Relaxed structures from a DFT study of an adlayer of iPr-amd on Al/Ni-terminated NiAl(110)

They can include metastable forms and reference structures, such as a clean host or a free molecule. Learned potentials proposed many of the starting structures, and made any amorphous part.

A slab (Al56C16H34N4Ni56), relaxed in rev-vdW-DF2 with the first 56 atoms held:
166
Lattice="14.112 0 0 -4.704 11.6418 0 0 0 27.5" pbc="T T F"
Ni 0 0 6
Ni 7.056 0 6
Al 4.704 0.832 6
Al 11.76 0.832 6
Ni 2.352 1.663 6
Ni 9.408 1.663 6
Al 0 2.495 6
Al 7.056 2.495 6
Ni 4.704 3.326 6
Ni 11.76 3.326 6
Al 2.352 4.158 6
Al 9.408 4.158 6
Ni 0 4.989 6
Ni 7.056 4.989 6
Al -2.352 5.821 6
Al 4.704 5.821 6
Ni 2.352 6.652 6
Ni 9.408 6.652 6
Al 0 7.484 6
Al 7.056 7.484 6
Ni -2.352 8.316 6
Ni 4.704 8.316 6
Al 2.352 9.147 6
Al 9.408 9.147 6
Ni 0 9.979 6
Ni 7.056 9.979 6
Al -2.352 10.81 6
Al 4.704 10.81 6
Ni 3.528 0 8.037
Ni 10.584 0 8.037
Al 1.176 0.832 8.037
Al 8.232 0.832 8.037
Ni 5.88 1.663 8.037
Ni 12.936 1.663 8.037
Al 3.528 2.495 8.037
Al 10.584 2.495 8.037
Ni 1.176 3.326 8.037
Ni 8.232 3.326 8.037
Al -1.176 4.158 8.037
Al 5.88 4.158 8.037
Ni 3.528 4.989 8.037
Ni 10.584 4.989 8.037
Al 1.176 5.821 8.037
Al 8.232 5.821 8.037
Ni -1.176 6.652 8.037
Ni 5.88 6.652 8.037
Al 3.528 7.484 8.037
Al 10.584 7.484 8.037
Ni 1.176 8.316 8.037
Ni 8.232 8.316 8.037
Al -1.176 9.147 8.037
Al 5.88 9.147 8.037
Ni -3.528 9.979 8.037
Ni 3.528 9.979 8.037
Al 1.176 10.81 8.037
Al 8.232 10.81 8.037
Ni -0.001 4.999 10.008
Ni 7.055 4.997 10.009
Al -2.339 5.828 10.047
Al 4.717 5.827 10.047
Ni 2.359 6.656 10.028
Ni 9.415 6.655 10.028
Ni -2.359 8.313 10.028
Ni 4.697 8.312 10.028
Al 2.339 9.14 10.047
Al 9.396 9.14 10.048
Ni 0.001 9.97 10.009
Ni 7.057 9.969 10.008
Ni 0.024 0.008 10.074
Ni 7.079 0.008 10.074
Al 4.71 0.833 10.055
Al 11.765 0.833 10.053
Al -0.005 2.494 10.054
Al 7.05 2.493 10.055
Ni 4.681 3.318 10.074
Ni 11.736 3.319 10.074
Al 2.354 4.158 10.069
Al 9.408 4.155 10.073
Al 0 7.485 10.064
Al 7.056 7.483 10.064
Al -2.352 10.813 10.073
Al 4.702 10.811 10.07
Ni 2.353 1.665 10.191
Ni 9.407 1.662 10.191
Ni 1.142 3.342 11.942
Ni 8.191 3.334 11.949
Ni -1.136 11.633 11.949
Ni 5.916 11.628 11.942
Ni 5.88 1.663 11.987
Ni 12.935 1.663 11.98
Ni 3.568 5.02 11.952
Ni 10.625 5.023 11.953
Ni -1.175 6.659 11.986
Ni 5.88 6.657 11.986
Ni 1.176 8.311 11.986
Ni 8.232 8.309 11.986
Ni -3.568 9.947 11.953
Ni 3.488 9.946 11.953
Al -1.153 4.163 12.149
Al 5.9 4.162 12.149
Al 8.21 10.804 12.148
Al 1.178 5.824 12.158
Al 8.235 5.822 12.157
Al 3.528 7.483 12.185
Al 10.584 7.485 12.187
Al -1.179 9.146 12.158
Al 5.878 9.144 12.156
Al 1.156 10.806 12.151
Al 1.185 0.839 12.408
Al 8.241 0.841 12.424
Al 3.519 2.483 12.425
Al 10.576 2.489 12.407
H 3.782 4.496 14.071
H 10.83 4.475 14.087
H -3.786 10.501 14.092
H 3.322 10.453 14.061
N 1.65 0.749 14.321
N 8.775 0.689 14.331
N 2.993 2.633 14.335
N 10.101 2.585 14.319
C 9.49 1.601 14.998
C 2.267 1.73 15
C 10.573 3.832 14.967
C 3.512 3.874 14.961
C -3.535 11.148 14.97
C 3.581 11.077 14.954
H 6.241 0.169 15.082
H 13.237 0.223 15.132
H 5.539 3.094 15.077
H 12.618 3.12 15.148
H 8.571 4.656 15.077
H -1.541 10.308 15.089
H 1.527 4.735 15.2
H 5.586 10.262 15.179
C 4.832 3.659 15.706
C 11.887 3.694 15.742
C 9.486 4.633 15.689
C 2.501 4.743 15.714
H 2.867 5.783 15.712
H 4.274 9.182 15.699
C 4.615 10.23 15.699
C -2.454 10.349 15.703
C 2.258 11.255 15.704
C 9.257 11.293 15.734
H 9.833 5.671 15.817
H -2.809 9.316 15.848
H 5.287 4.636 15.938
H -1.802 4.696 15.922
H 1.826 10.265 15.926
H 8.831 10.293 15.918
C 9.677 1.487 16.493
C 2.07 1.853 16.492
H -0.039 0.155 16.706
H 7.074 0.154 16.656
H 10.598 0.917 16.696
H 1.169 2.459 16.683
H 4.709 3.11 16.652
H 11.768 3.196 16.715
H 9.224 4.249 16.685
H 4.765 10.528 16.745
H -2.185 10.746 16.692
H 2.352 4.447 16.761
H 1.911 0.881 16.958
H 8.841 0.975 16.975
H 2.918 2.336 16.982
H 9.793 2.467 16.956

A slab (Al56C16H34N4Ni56), relaxed in rev-vdW-DF2 with the first 56 atoms held:
166
Lattice="14.112 0 0 -4.704 11.6418 0 0 0 27.5" pbc="T T F"
Ni 0 0 6
Ni 7.056 0 6
Al 4.704 0.832 6
Al 11.76 0.832 6
Ni 2.352 1.663 6
Ni 9.408 1.663 6
Al 0 2.495 6
Al 7.056 2.495 6
Ni 4.704 3.326 6
Ni 11.76 3.326 6
Al 2.352 4.158 6
Al 9.408 4.158 6
Ni 0 4.989 6
Ni 7.056 4.989 6
Al -2.352 5.821 6
Al 4.704 5.821 6
Ni 2.352 6.652 6
Ni 9.408 6.652 6
Al 0 7.484 6
Al 7.056 7.484 6
Ni -2.352 8.316 6
Ni 4.704 8.316 6
Al 2.352 9.147 6
Al 9.408 9.147 6
Ni 0 9.979 6
Ni 7.056 9.979 6
Al -2.352 10.81 6
Al 4.704 10.81 6
Ni 3.528 0 8.037
Ni 10.584 0 8.037
Al 1.176 0.832 8.037
Al 8.232 0.832 8.037
Ni 5.88 1.663 8.037
Ni 12.936 1.663 8.037
Al 3.528 2.495 8.037
Al 10.584 2.495 8.037
Ni 1.176 3.326 8.037
Ni 8.232 3.326 8.037
Al -1.176 4.158 8.037
Al 5.88 4.158 8.037
Ni 3.528 4.989 8.037
Ni 10.584 4.989 8.037
Al 1.176 5.821 8.037
Al 8.232 5.821 8.037
Ni -1.176 6.652 8.037
Ni 5.88 6.652 8.037
Al 3.528 7.484 8.037
Al 10.584 7.484 8.037
Ni 1.176 8.316 8.037
Ni 8.232 8.316 8.037
Al -1.176 9.147 8.037
Al 5.88 9.147 8.037
Ni -3.528 9.979 8.037
Ni 3.528 9.979 8.037
Al 1.176 10.81 8.037
Al 8.232 10.81 8.037
Ni -0.001 4.999 10.008
Ni 7.055 4.997 10.009
Al -2.339 5.828 10.048
Al 4.717 5.827 10.047
Ni 2.359 6.656 10.028
Ni 9.415 6.655 10.028
Ni -2.359 8.313 10.028
Ni 4.697 8.312 10.028
Al 2.339 9.14 10.047
Al 9.395 9.14 10.047
Ni 0.002 9.971 10.009
Ni 7.057 9.969 10.008
Ni 0.024 0.007 10.074
Ni 7.079 0.008 10.074
Al 4.71 0.833 10.055
Al 11.765 0.833 10.053
Al -0.005 2.493 10.053
Al 7.05 2.493 10.055
Ni 4.681 3.318 10.074
Ni 11.736 3.319 10.074
Al 2.354 4.157 10.07
Al 9.408 4.155 10.073
Al 0 7.485 10.064
Al 7.056 7.483 10.064
Al -2.352 10.813 10.073
Al 4.702 10.811 10.07
Ni 2.353 1.664 10.191
Ni 9.407 1.662 10.191
Ni 1.14 3.34 11.942
Ni 8.192 3.333 11.949
Ni -1.135 11.635 11.949
Ni 5.916 11.628 11.942
Ni 5.88 1.663 11.988
Ni 12.936 1.663 11.98
Ni 3.568 5.021 11.953
Ni 10.624 5.021 11.953
Ni -1.175 6.659 11.986
Ni 5.881 6.657 11.986
Ni 1.176 8.311 11.986
Ni 8.232 8.309 11.986
Ni -3.567 9.946 11.953
Ni 3.488 9.947 11.953
Al -1.153 4.163 12.149
Al 8.21 10.805 12.149
Al 5.9 4.162 12.151
Al 1.178 5.824 12.157
Al 8.235 5.821 12.158
Al 3.528 7.484 12.185
Al 10.584 7.484 12.187
Al -1.179 9.146 12.158
Al 5.878 9.144 12.156
Al 1.156 10.806 12.151
Al 1.185 0.837 12.41
Al 8.242 0.842 12.427
Al 3.519 2.484 12.427
Al 10.576 2.489 12.41
H 3.74 4.513 14.066
H 10.848 4.467 14.095
H -3.786 10.498 14.093
H 3.32 10.453 14.064
N 1.654 0.744 14.323
N 8.778 0.688 14.334
N 2.985 2.637 14.335
N 10.108 2.58 14.323
C 9.495 1.597 15.002
C 2.268 1.726 15.002
C 10.588 3.825 14.973
C 3.48 3.889 14.958
C -3.527 11.14 14.971
C 3.58 11.076 14.956
H 6.244 0.175 15.084
H 5.52 3.146 15.084
H 8.589 4.659 15.085
H -1.526 10.311 15.083
H 13.248 0.219 15.154
H 12.628 3.099 15.154
H 1.477 4.71 15.188
H 5.584 10.258 15.185
C 4.802 3.704 15.707
C 11.901 3.677 15.748
C 9.505 4.63 15.696
C 2.449 4.738 15.706
H 2.794 5.785 15.707
H 4.269 9.18 15.702
C 4.612 10.227 15.703
C -2.442 10.336 15.694
C 2.258 11.258 15.706
C 9.272 11.284 15.747
H 9.857 5.666 15.826
H -2.792 9.299 15.821
H -1.782 4.676 15.929
H 5.239 4.691 15.929
H 1.822 10.271 15.927
H 8.846 10.284 15.928
C 9.682 1.482 16.496
C 2.082 1.84 16.497
H -0.014 0.14 16.72
H 7.076 0.157 16.658
H 10.601 0.91 16.699
H 1.163 2.413 16.7
H 4.688 3.163 16.659
H 11.779 3.18 16.721
H 9.241 4.247 16.692
H 4.76 10.525 16.749
H -2.18 10.719 16.69
H 2.301 4.439 16.752
H 1.963 0.861 16.96
H 8.845 0.972 16.978
H 2.919 2.35 16.979
H 9.8 2.462 16.96

A slab (Al56C16H34N4Ni56), relaxed in rev-vdW-DF2 with the first 56 atoms held:
166
Lattice="14.112 0 0 -4.704 11.6418 0 0 0 27.5" pbc="T T F"
Ni 0 0 6
Ni 7.056 0 6
Al 4.704 0.832 6
Al 11.76 0.832 6
Ni 2.352 1.663 6
Ni 9.408 1.663 6
Al 0 2.495 6
Al 7.056 2.495 6
Ni 4.704 3.326 6
Ni 11.76 3.326 6
Al 2.352 4.158 6
Al 9.408 4.158 6
Ni 0 4.989 6
Ni 7.056 4.989 6
Al -2.352 5.821 6
Al 4.704 5.821 6
Ni 2.352 6.652 6
Ni 9.408 6.652 6
Al 0 7.484 6
Al 7.056 7.484 6
Ni -2.352 8.316 6
Ni 4.704 8.316 6
Al 2.352 9.147 6
Al 9.408 9.147 6
Ni 0 9.979 6
Ni 7.056 9.979 6
Al -2.352 10.81 6
Al 4.704 10.81 6
Ni 3.528 0 8.037
Ni 10.584 0 8.037
Al 1.176 0.832 8.037
Al 8.232 0.832 8.037
Ni 5.88 1.663 8.037
Ni 12.936 1.663 8.037
Al 3.528 2.495 8.037
Al 10.584 2.495 8.037
Ni 1.176 3.326 8.037
Ni 8.232 3.326 8.037
Al -1.176 4.158 8.037
Al 5.88 4.158 8.037
Ni 3.528 4.989 8.037
Ni 10.584 4.989 8.037
Al 1.176 5.821 8.037
Al 8.232 5.821 8.037
Ni -1.176 6.652 8.037
Ni 5.88 6.652 8.037
Al 3.528 7.484 8.037
Al 10.584 7.484 8.037
Ni 1.176 8.316 8.037
Ni 8.232 8.316 8.037
Al -1.176 9.147 8.037
Al 5.88 9.147 8.037
Ni -3.528 9.979 8.037
Ni 3.528 9.979 8.037
Al 1.176 10.81 8.037
Al 8.232 10.81 8.037
Ni 0.014 0.015 10.027
Al 4.689 0.823 10.044
Ni 2.346 1.669 10.047
Ni 4.692 3.313 10.009
Ni 7.067 5.001 10.011
Ni 9.419 6.645 10.046
Al 7.074 7.491 10.043
Ni -2.363 8.3 10.026
Al 2.352 9.149 10.047
Ni -0.013 9.988 10.001
Ni 7.07 9.966 9.999
Al 4.704 10.803 10.049
Ni 7.07 0.018 10.065
Al 11.76 0.832 10.075
Al 0.015 2.519 10.052
Al 7.06 2.5 10.074
Ni 11.752 3.303 10.078
Al 2.342 4.16 10.055
Al 9.418 4.154 10.057
Ni 0.01 5.011 10.069
Al 4.699 5.814 10.077
Al 11.752 5.798 10.055
Al 0.003 7.483 10.077
Ni 4.692 8.292 10.066
Al 9.416 9.149 10.064
Al -2.358 10.807 10.064
Ni 9.412 1.658 10.188
Ni 2.349 6.653 10.191
Ni 5.827 1.643 11.942
Ni 12.998 1.684 11.949
Ni 5.939 6.67 11.941
Ni 5.87 11.59 11.945
Ni 3.521 0.004 11.982
Ni 1.189 3.365 12.008
Ni 8.254 3.37 11.959
Ni 3.498 4.942 11.958
Ni 10.578 4.952 12.007
Ni -1.221 6.636 11.958
Ni 8.243 8.306 11.982
Ni 1.194 8.358 11.953
Ni -3.527 9.978 11.995
Ni 3.525 9.971 11.962
Al 5.878 4.154 12.127
Al -1.184 9.154 12.12
Al 5.9 9.16 12.128
Al 1.158 10.795 12.126
Al 8.242 10.795 12.117
Al 1.191 0.838 12.188
Al 3.521 2.497 12.206
Al -1.17 4.163 12.171
Al 8.245 5.815 12.201
Al 10.579 7.476 12.191
Al 8.207 0.831 12.361
Al 10.57 2.461 12.444
Al 3.552 7.484 12.379
Al 1.182 5.859 12.483
H 12.569 1.56 13.97
H 5.555 6.98 14.036
H 6.261 1.127 14.109
H -0.763 6.684 14.124
N 8.288 1.143 14.297
N 10.549 1.61 14.27
N 1.268 6.649 14.324
N 3.537 7.078 14.312
H -0.013 8.996 14.683
C 11.9 1.491 14.869
C 4.882 7.039 14.93
H 7.111 10.956 14.929
C 6.97 1.107 14.971
C 9.443 1.274 14.955
C -0.054 6.842 14.973
C 2.414 6.869 14.997
H 5.022 9.206 14.991
H 6.889 3.258 15.144
H 2.252 10.577 15.092
H 12.063 3.621 15.169
H 4.83 4.889 15.181
C -0.326 8.27 15.449
H 13.355 0.021 15.463
C 12.26 0.144 15.499
C 5.284 8.343 15.626
H -1.408 8.397 15.615
C 6.628 2.378 15.749
C 12.289 2.695 15.716
H -0.063 4.799 15.701
C 5.211 5.771 15.718
C 1.951 11.442 15.706
H 6.305 5.675 15.791
H 6.374 8.351 15.782
H 5.543 2.402 15.938
H -0.74 2.665 15.912
H 0.863 11.377 15.873
C -0.432 5.784 16.012
H -1.529 5.732 16.089
C 9.509 0.971 16.433
H 0.185 8.532 16.387
C 2.429 6.828 16.507
H 11.953 0.051 16.55
H 4.801 8.485 16.605
H 4.924 11.527 16.573
H 7.134 2.466 16.722
H 11.773 2.743 16.687
H 4.808 5.761 16.74
H 2.446 11.359 16.684
H 2.373 5.782 16.846
H 8.587 1.266 16.936
H 10.343 1.475 16.923
H 3.331 7.28 16.92
H 1.567 7.354 16.924
H -0.042 6.002 17.016

A slab (Al56C24H51N6Ni56), relaxed in rev-vdW-DF2 with the first 56 atoms held:
193
Lattice="14.112 0 0 -4.704 11.6418 0 0 0 27.5" pbc="T T F"
Ni 0 0 6
Ni 7.056 0 6
Al 4.704 0.832 6
Al 11.76 0.832 6
Ni 2.352 1.663 6
Ni 9.408 1.663 6
Al 0 2.495 6
Al 7.056 2.495 6
Ni 4.704 3.326 6
Ni 11.76 3.326 6
Al 2.352 4.158 6
Al 9.408 4.158 6
Ni 0 4.989 6
Ni 7.056 4.989 6
Al -2.352 5.821 6
Al 4.704 5.821 6
Ni 2.352 6.652 6
Ni 9.408 6.652 6
Al 0 7.484 6
Al 7.056 7.484 6
Ni -2.352 8.316 6
Ni 4.704 8.316 6
Al 2.352 9.147 6
Al 9.408 9.147 6
Ni 0 9.979 6
Ni 7.056 9.979 6
Al -2.352 10.81 6
Al 4.704 10.81 6
Ni 3.528 0 8.037
Ni 10.584 0 8.037
Al 1.176 0.832 8.037
Al 8.232 0.832 8.037
Ni 5.88 1.663 8.037
Ni 12.936 1.663 8.037
Al 3.528 2.495 8.037
Al 10.584 2.495 8.037
Ni 1.176 3.326 8.037
Ni 8.232 3.326 8.037
Al -1.176 4.158 8.037
Al 5.88 4.158 8.037
Ni 3.528 4.989 8.037
Ni 10.584 4.989 8.037
Al 1.176 5.821 8.037
Al 8.232 5.821 8.037
Ni -1.176 6.652 8.037
Ni 5.88 6.652 8.037
Al 3.528 7.484 8.037
Al 10.584 7.484 8.037
Ni 1.176 8.316 8.037
Ni 8.232 8.316 8.037
Al -1.176 9.147 8.037
Al 5.88 9.147 8.037
Ni -3.528 9.979 8.037
Ni 3.528 9.979 8.037
Al 1.176 10.81 8.037
Al 8.232 10.81 8.037
Al 4.709 0.822 10.04
Ni 2.35 1.661 9.993
Al 2.358 4.156 10.039
Al 4.7 5.814 10.039
Ni 2.353 6.637 9.988
Al -0.006 7.473 10.036
Ni -2.331 8.327 10.048
Ni 4.702 8.331 9.995
Al 9.428 9.149 10.025
Ni 7.075 9.986 10.017
Al 4.726 10.834 10.023
Ni -4.701 11.632 10.011
Al 11.764 0.84 10.06
Ni 9.432 1.685 10.051
Al -0.009 2.493 10.061
Al 7.062 2.483 10.058
Ni 4.736 3.33 10.062
Al 9.394 4.162 10.052
Ni -0.033 4.971 10.086
Al 11.749 5.827 10.076
Ni 9.38 6.659 10.051
Al 7.05 7.467 10.079
Al 2.34 9.145 10.079
Al -2.347 10.807 10.062
Ni 2.345 11.62 10.064
Ni 11.745 3.336 10.198
Ni 7.035 4.974 10.173
Ni -0.008 9.962 10.189
Ni 3.54 0.013 11.942
Ni 1.196 3.335 11.94
Ni 1.122 8.252 11.945
Ni 8.289 8.36 11.925
Ni 3.621 10.001 11.915
Ni 10.599 0.011 11.969
Ni 5.876 1.636 11.958
Ni 12.943 1.639 11.956
Ni 8.234 3.325 11.961
Ni 3.552 4.968 11.96
Ni 10.492 5.017 11.956
Ni 5.809 6.614 11.951
Ni -1.151 6.691 11.978
Ni -3.536 9.97 11.955
Al 8.247 0.849 12.141
Al 3.509 2.479 12.098
Al 1.206 5.821 12.116
Al 3.518 7.466 12.084
Al 10.608 7.477 12.15
Al 5.904 9.145 12.085
Al 1.185 0.83 12.153
Al 8.242 10.827 12.181
Al -1.196 4.183 12.377
Al 1.209 10.783 12.378
Al 10.595 2.511 12.491
Al 8.161 5.794 12.452
Al -1.191 9.17 12.51
Al 5.861 4.085 12.565
H 8.115 8.021 13.865
H 3.234 9.701 13.879
H 0.777 3.968 14.167
N 1.26 10.08 14.23
N -1.257 3.96 14.312
N 7.413 6.149 14.297
H 4.498 1.74 14.397
N 10.841 2.792 14.444
H -2.977 9.155 14.524
N -0.994 9.625 14.458
H 9.325 1.43 14.554
N 6.008 4.298 14.557
H 2.187 7.595 14.642
H 3.223 3.933 14.771
C 7.816 7.478 14.806
H 5.781 8.227 14.777
C 2.582 9.723 14.793
H 6.143 1.585 15.02
C 11.79 3.536 15.013
C 0.053 4.072 15.009
H 0.073 6.243 14.97
C 0.164 9.954 15.013
H -2.744 11.574 15.042
C 6.675 5.337 15.076
H 9.901 6.993 15.064
C 5.151 2.002 15.242
H 7.812 0.113 15.337
C 9.906 2.017 15.292
H 7.006 9.417 15.273
C -2.224 9.483 15.268
H 11.134 0.24 15.447
H 0.082 1.935 15.354
H 8.448 3.599 15.402
C 2.641 8.303 15.353
C 6.7 8.362 15.37
C 5.217 3.497 15.527
H 3.693 8.009 15.503
C 0.38 5.427 15.644
C 9.088 7.476 15.631
C 3.816 4.091 15.687
H -2.013 7.377 15.744
H 4.351 10.53 15.669
C 3.271 10.732 15.703
H 1.467 5.503 15.795
H 9.374 8.518 15.827
C -2.798 10.797 15.82
C 0.33 2.858 15.903
H 3.853 5.176 15.865
C 10.68 0.982 16.124
H 4.742 1.504 16.137
C 8.854 2.82 16.061
H -3.862 10.652 16.069
H 1.396 2.819 16.164
H 8.026 2.151 16.345
H 2.13 8.191 16.321
C -2.078 8.335 16.282
C 11.613 4.052 16.428
H 10.818 4.815 16.381
H 6.457 8.184 16.427
H 3.298 3.615 16.535
H 5.72 3.562 16.5
C 0.313 10.262 16.49
H -0.096 5.594 16.622
C 6.634 5.576 16.576
H 9.005 6.96 16.599
H 0.899 11.18 16.6
H 11.493 1.427 16.712
H -2.302 11.177 16.723
H 10.009 0.463 16.821
H -0.242 2.869 16.843
H -1.601 4.543 16.794
H 2.953 10.675 16.755
H 5.609 5.706 16.948
H 7.214 6.445 16.867
H -1.179 8.421 16.902
H 9.229 3.284 16.982
H -2.941 8.296 16.96
H 0.85 9.462 17.017
H -0.642 10.404 16.99
H 7.072 4.712 17.098
H 11.305 3.295 17.154

A slab (Al56C24H51N6Ni56), relaxed in rev-vdW-DF2 with the first 56 atoms held:
193
Lattice="14.112 0 0 -4.704 11.6418 0 0 0 27.5" pbc="T T F"
Ni 0 0 6
Ni 7.056 0 6
Al 4.704 0.832 6
Al 11.76 0.832 6
Ni 2.352 1.663 6
Ni 9.408 1.663 6
Al 0 2.495 6
Al 7.056 2.495 6
Ni 4.704 3.326 6
Ni 11.76 3.326 6
Al 2.352 4.158 6
Al 9.408 4.158 6
Ni 0 4.989 6
Ni 7.056 4.989 6
Al -2.352 5.821 6
Al 4.704 5.821 6
Ni 2.352 6.652 6
Ni 9.408 6.652 6
Al 0 7.484 6
Al 7.056 7.484 6
Ni -2.352 8.316 6
Ni 4.704 8.316 6
Al 2.352 9.147 6
Al 9.408 9.147 6
Ni 0 9.979 6
Ni 7.056 9.979 6
Al -2.352 10.81 6
Al 4.704 10.81 6
Ni 3.528 0 8.037
Ni 10.584 0 8.037
Al 1.176 0.832 8.037
Al 8.232 0.832 8.037
Ni 5.88 1.663 8.037
Ni 12.936 1.663 8.037
Al 3.528 2.495 8.037
Al 10.584 2.495 8.037
Ni 1.176 3.326 8.037
Ni 8.232 3.326 8.037
Al -1.176 4.158 8.037
Al 5.88 4.158 8.037
Ni 3.528 4.989 8.037
Ni 10.584 4.989 8.037
Al 1.176 5.821 8.037
Al 8.232 5.821 8.037
Ni -1.176 6.652 8.037
Ni 5.88 6.652 8.037
Al 3.528 7.484 8.037
Al 10.584 7.484 8.037
Ni 1.176 8.316 8.037
Ni 8.232 8.316 8.037
Al -1.176 9.147 8.037
Al 5.88 9.147 8.037
Ni -3.528 9.979 8.037
Ni 3.528 9.979 8.037
Al 1.176 10.81 8.037
Al 8.232 10.81 8.037
Al 11.768 0.831 10.049
Al 7.069 2.492 10.047
Ni 4.71 3.307 9.988
Ni 11.738 3.315 10.041
Al 2.346 4.155 10.031
Ni 7.065 5.004 10.007
Al 11.747 5.805 10.027
Ni 9.408 6.65 10.022
Al 7.063 7.495 10.02
Ni -2.359 8.302 10.01
Ni 4.699 8.294 10.044
Al 2.36 9.15 10.018
Ni -0.006 9.989 9.993
Ni 7.084 9.982 10.045
Al -2.355 10.812 10.043
Ni 7.094 0.012 10.087
Al 4.699 0.827 10.053
Ni 2.315 1.649 10.067
Al -0.009 2.5 10.068
Al 9.409 4.148 10.061
Ni 0.003 5.006 10.055
Al 4.694 5.816 10.083
Al 0.006 7.486 10.083
Al 9.414 9.161 10.069
Al 4.715 10.802 10.078
Ni 0.007 0.013 10.179
Ni 9.421 1.651 10.193
Ni 2.352 6.654 10.189
Ni 5.903 1.659 11.95
Ni 8.226 3.336 11.95
Ni 3.463 4.927 11.947
Ni -1.268 6.639 11.933
Ni 5.962 6.669 11.93
Ni 8.212 8.309 11.941
Ni 1.241 8.391 11.933
Ni 3.473 0.005 11.971
Ni 12.899 1.666 11.964
Ni 1.186 3.355 11.96
Ni 10.584 4.982 11.963
Ni 3.5 9.913 11.956
Ni -3.493 10.002 11.955
Ni 5.966 11.623 11.956
Al 3.554 2.482 12.094
Al -1.192 4.142 12.137
Al 5.883 4.14 12.088
Al -1.172 9.16 12.108
Al 5.868 9.155 12.144
Al 1.133 10.823 12.107
Al 8.254 5.811 12.172
Al 10.555 7.5 12.158
Al 8.261 0.804 12.425
Al 1.114 5.868 12.374
Al 3.566 7.438 12.414
Al 10.555 2.466 12.535
Al 8.284 10.831 12.519
Al 1.156 0.891 12.577
H 5.475 6.192 13.972
H -0.73 7.131 13.966
N 3.491 6.569 14.243
H 2.298 11.016 14.187
H 2.008 3.497 14.278
N 1.191 6.527 14.268
H 7.443 9.138 14.31
N 8.439 0.8 14.394
N 8.788 10.671 14.444
N 10.183 2.342 14.485
H 11.642 3.766 14.491
N 0.923 0.79 14.56
H 3.638 1.483 14.66
H 4.366 4.063 14.728
C 4.787 6.192 14.855
C 2.344 6.557 14.944
C -0.079 7 14.867
H 0.574 9.068 14.873
H 5.9 1.383 15.005
H 0.389 3.396 14.987
C 9.294 1.548 15.101
H -0.956 5.054 15.139
H 9.971 5.174 15.082
C 8.038 9.591 15.128
C -4.466 11.427 15.139
C 2.759 11.543 15.05
C 1.446 3.174 15.17
H 8.541 7.471 15.227
H 4.07 9.845 15.227
C 11.016 3.283 15.267
H 5.385 8.21 15.283
C 4.866 4.768 15.408
H 9.947 8.526 15.372
C 1.641 1.699 15.496
H 5.927 4.472 15.475
C -0.01 8.385 15.509
H 6.286 10.779 15.527
C 3.116 1.337 15.619
H -1.032 8.794 15.585
C 6.291 0.63 15.705
H 12.538 1.798 15.657
C -0.838 5.984 15.708
C 8.893 8.417 15.667
C 5.387 7.235 15.786
H 3.251 0.278 15.887
C 10.187 4.435 15.87
H -1.843 6.384 15.908
C 3.345 10.384 15.854
H 0.785 11.545 15.908
H 1.793 3.778 16.026
H 6.432 6.963 15.998
H 2.528 9.688 16.096
C 7.014 10.188 16.102
C 12.035 2.613 16.202
H 9.218 4.105 16.268
H 3.61 1.96 16.382
H 4.431 4.649 16.412
H 1.184 1.581 16.486
H -1.314 3.349 16.495
C 2.364 6.614 16.453
H 0.421 8.378 16.521
C 9.29 1.451 16.615
H 6.475 9.401 16.645
C -4.223 11.142 16.615
H 6.527 1.133 16.654
H 10.736 4.938 16.68
H -0.37 5.743 16.675
H 4.863 7.336 16.748
H 2.651 7.619 16.793
H 8.842 8.312 16.763
H 3.832 10.669 16.795
H 7.472 10.851 16.847
H -3.15 11.177 16.84
H 10.033 0.706 16.934
H 3.102 5.914 16.856
H 1.392 6.365 16.882
H 9.522 10.163 16.91
H 8.32 1.138 16.998
H 11.609 2.207 17.127
H 9.548 2.398 17.09
H -0.018 0.244 17.255
